Relaxed crystal structures

Li2Ge3Te2O13 (P-3), relaxed in r2SCAN:
{"group": "P-3", "cell": {"a": 4.928, "c": 10.919}, "sites": [["Ge", "1a", 0, 0, 0], ["Ge", "2c", 0, 0, 0.3429], ["Te", "2d", "1/3", "2/3", 0.1863], ["Li", "2d", "1/3", "2/3", 0.8117], ["O", "6g", 0.3127, 0.9866, 0.0987], ["O", "6g", 0.0198, 0.6635, 0.2975], ["O", "1b", 0, 0, 0.5]]}

KSbTe3O12·H2O (P1), relaxed in r2SCAN:
{"group": "P1", "cell": {"a": 7.132, "b": 7.141, "c": 7.141, "alpha": 60.15, "beta": 60.07, "gamma": 59.88}, "sites": [["Sb", "1a", 0.0018, -0.0015, -0.0006], ["Te", "1a", 0.4993, -0.001, 0.0004], ["Te", "1a", -0.0003, 0.5001, -0.0006], ["Te", "1a", 0.0006, -0.0009, 0.4995], ["O", "1a", 0.9258, 0.3204, 0.3201], ["O", "1a", 0.321, 0.9286, 0.3212], ["O", "1a", 0.3212, 0.3217, 0.9261], ["O", "1a", 0.0661, 0.6804, 0.6804], ["O", "1a", 0.677, 0.075, 0.6782], ["O", "1a", 0.6798, 0.6808, 0.0711], ["O", "1a", 0.3306, 0.9279, 0.9228], ["O", "1a", 0.9252, 0.3288, 0.9282], ["O", "1a", 0.9234, 0.9301, 0.3286], ["O", "1a", 0.6693, 0.075, 0.0727], ["O", "1a", 0.0671, 0.6715, 0.0762], ["O", "1a", 0.0647, 0.0754, 0.6733], ["K", "1a", 0.711, 0.5969, 0.5959], ["O", "1a", 0.3559, 0.3924, 0.3776], ["H", "1a", 0.4376, 0.3154, 0.2659], ["H", "1a", 0.4425, 0.3029, 0.4813]]}

(H3O)SbTe3O12 (R3m), relaxed in r2SCAN:
{"group": "R3m", "cell": {"a": 7.11, "c": 17.561}, "sites": [["Sb", "3a", 0, 0, 0.0007], ["Te", "9b", 0.8333, 0.1667, 0.1654], ["O", "9b", 0.13, 0.87, 0.1902], ["O", "9b", 0.8686, 0.1314, 0.8121], ["O", "9b", 0.8655, 0.1345, 0.0607], ["O", "9b", 0.1359, 0.8641, 0.9395], ["O", "3a", 0, 0, 0.338], ["H", "9b", 0.9232, 0.0768, 0.3179]]}

NaSbTe3O12·H2O (P1), relaxed in r2SCAN:
{"group": "P1", "cell": {"a": 7.135, "b": 7.144, "c": 7.146, "alpha": 60.2, "beta": 60.04, "gamma": 59.87}, "sites": [["Sb", "1a", 0.0007, -0.0006, -0.0006], ["Te", "1a", 0.4981, -0.0005, 0.001], ["Te", "1a", -0.0015, 0.5006, 0.0001], ["Te", "1a", 0.0001, -0.0003, 0.4999], ["O", "1a", 0.9267, 0.3217, 0.3214], ["O", "1a", 0.3189, 0.9303, 0.321], ["O", "1a", 0.3185, 0.3211, 0.9291], ["O", "1a", 0.0688, 0.6797, 0.6794], ["O", "1a", 0.678, 0.0737, 0.6788], ["O", "1a", 0.6806, 0.682, 0.0695], ["O", "1a", 0.3277, 0.9292, 0.9258], ["O", "1a", 0.9287, 0.3306, 0.9218], ["O", "1a", 0.9271, 0.9241, 0.33], ["O", "1a", 0.6699, 0.0748, 0.0719], ["O", "1a", 0.0668, 0.6707, 0.0791], ["O", "1a", 0.0643, 0.0782, 0.6724], ["Na", "1a", 1.017, 0.4962, 0.4932], ["O", "1a", 0.401, 0.3546, 0.3714], ["H", "1a", 0.4842, 0.2767, 0.2598], ["H", "1a", 0.4865, 0.2698, 0.476]]}

Na3Sb2Te2O12F (Cm), relaxed in r2SCAN:
{"group": "Cm", "cell": {"a": 12.462, "b": 7.229, "c": 7.169, "beta": 124.93}, "sites": [["Sb", "2a", 0, 0, 0], ["Sb", "2a", 0.0002, 0, 0.5001], ["Te", "4b", 0.2503, 0.2502, 0], ["O", "2a", 0.319, 0, 0.0671], ["O", "2a", 0.6825, 0, 0.9339], ["O", "2a", 0.9222, 0, 0.673], ["O", "2a", 0.076, 0, 0.325], ["O", "4b", 0.1262, 0.2035, 0.0717], ["O", "4b", 0.8746, 0.2019, 0.9312], ["O", "4b", 0.1302, 0.1979, 0.6847], ["O", "4b", 0.8703, 0.1964, 0.3138], ["Na", "2a", 0.4958, 0, -0.0218], ["Na", "4b", 0.2618, 0.2309, 0.508], ["F", "2a", 0.3796, 0, 0.629]]}

Al9O(TeO6)4(OH) (Cm), relaxed in r2SCAN:
{"group": "Cm", "cell": {"a": 4.586, "b": 37.158, "c": 4.342, "beta": 90.13}, "sites": [["Al", "2a", 0.985, 0, 0.995], ["Al", "4b", 0.512, 0.0385, 0.5238], ["Te", "4b", 0.0087, 0.0777, 0.017], ["Al", "4b", 0.508, 0.1165, 0.5159], ["Al", "4b", 0.008, 0.1554, 0.0161], ["Te", "4b", 0.5082, 0.1954, 0.5162], ["Al", "4b", 0.0081, 0.2305, 0.0162], ["O", "2a", 0.341, 0, 0.2732], ["O", "2a", 0.6685, 0, 0.7352], ["O", "4b", 0.8262, 0.0384, 0.2281], ["O", "4b", 0.184, 0.0384, 0.7977], ["O", "4b", 0.3276, 0.0775, 0.3088], ["O", "4b", 0.6889, 0.0779, 0.7245], ["O", "4b", 0.8261, 0.1168, 0.2266], ["O", "4b", 0.1906, 0.1168, 0.8063], ["O", "4b", 0.3305, 0.1557, 0.3021], ["O", "4b", 0.6857, 0.1557, 0.7303], ["O", "4b", 0.8381, 0.1937, 0.2419], ["O", "4b", 0.1782, 0.1937, 0.7904], ["O", "4b", 0.3391, 0.2322, 0.2608], ["O", "4b", 0.6771, 0.2322, 0.7716], ["H", "2a", 0.4661, 0, 0.0868]]}

Na2Sb2HTe2O12F (Imm2), relaxed in r2SCAN:
{"group": "Imm2", "cell": {"a": 7.166, "b": 7.247, "c": 10.112}, "sites": [["Te", "4d", 0, 0.252, 0], ["Sb", "4c", 0.2491, 0, 0.7495], ["O", "2a", 0, 0, 0.0746], ["O", "2b", 0, 0.5, 0.9317], ["O", "2a", 0, 0, 0.669], ["O", "2b", 0, 0.5, 0.3282], ["O", "8e", 0.194, 0.196, 0.8795], ["O", "8e", 0.1958, 0.3005, 0.1219], ["Na", "4d", 0, 0.2316, 0.4834], ["F", "2a", 0, 0, 0.3267], ["H", "2a", 0, 0, 0.2301]]}

Na2Sb2HTe2O12F (Imm2), relaxed in HSEsol:
{"group": "Imm2", "cell": {"a": 7.117, "b": 7.197, "c": 10.039}, "sites": [["Te", "4d", 0, 0.252, 0], ["Sb", "4c", 0.2491, 0, 0.7493], ["O", "2a", 0, 0, 0.0742], ["O", "2b", 0, 0.5, 0.9325], ["O", "2a", 0, 0, 0.6704], ["O", "2b", 0, 0.5, 0.3265], ["O", "8e", 0.1932, 0.1943, 0.8796], ["O", "8e", 0.1951, 0.3019, 0.1218], ["Na", "4d", 0, 0.2317, 0.4826], ["F", "2a", 0, 0, 0.3245], ["H", "2a", 0, 0, 0.2271]]}

Na2GeHTe3O12F (Cm), relaxed in r2SCAN:
{"group": "Cm", "cell": {"a": 11.941, "b": 7.184, "c": 7.014, "beta": 124.12}, "sites": [["Ge", "2a", 0.0001, 0, 0.0013], ["Te", "2a", 0, 0, 0.4995], ["Te", "4b", 0.2502, 0.2476, 0.0006], ["O", "2a", 0.3253, 0, 0.0677], ["O", "2a", 0.6705, 0, 0.9279], ["O", "2a", 0.9272, 0, 0.6785], ["O", "2a", 0.0741, 0, 0.3228], ["O", "4b", 0.1249, 0.1917, 0.073], ["O", "4b", 0.8731, 0.1884, 0.9271], ["O", "4b", 0.1283, 0.1957, 0.6742], ["O", "4b", 0.8702, 0.1928, 0.3229], ["Na", "4b", 0.2632, 0.234, 0.516], ["F", "2a", 0.4167, 0, 0.6698], ["H", "2a", 0.5155, 0, 0.7772]]}

Na2HSiTe3O12F (Cm), relaxed in HSEsol:
{"group": "Cm", "cell": {"a": 11.617, "b": 7.085, "c": 6.864, "beta": 123.57}, "sites": [["Si", "2a", -0.0006, 0, 0.0007], ["Te", "2a", -0.0006, 0, 0.4993], ["Te", "4b", 0.25, 0.2472, 0.0006], ["O", "2a", 0.3283, 0, 0.0642], ["O", "2a", 0.6676, 0, 0.9324], ["O", "2a", 0.9322, 0, 0.6916], ["O", "2a", 0.0674, 0, 0.3086], ["O", "4b", 0.1199, 0.1811, 0.0651], ["O", "4b", 0.8772, 0.1785, 0.9344], ["O", "4b", 0.1304, 0.196, 0.6717], ["O", "4b", 0.8668, 0.1928, 0.3251], ["Na", "4b", 0.2617, 0.2356, 0.5159], ["F", "2a", 0.4143, 0, 0.6734], ["H", "2a", 0.5152, 0, 0.784]]}
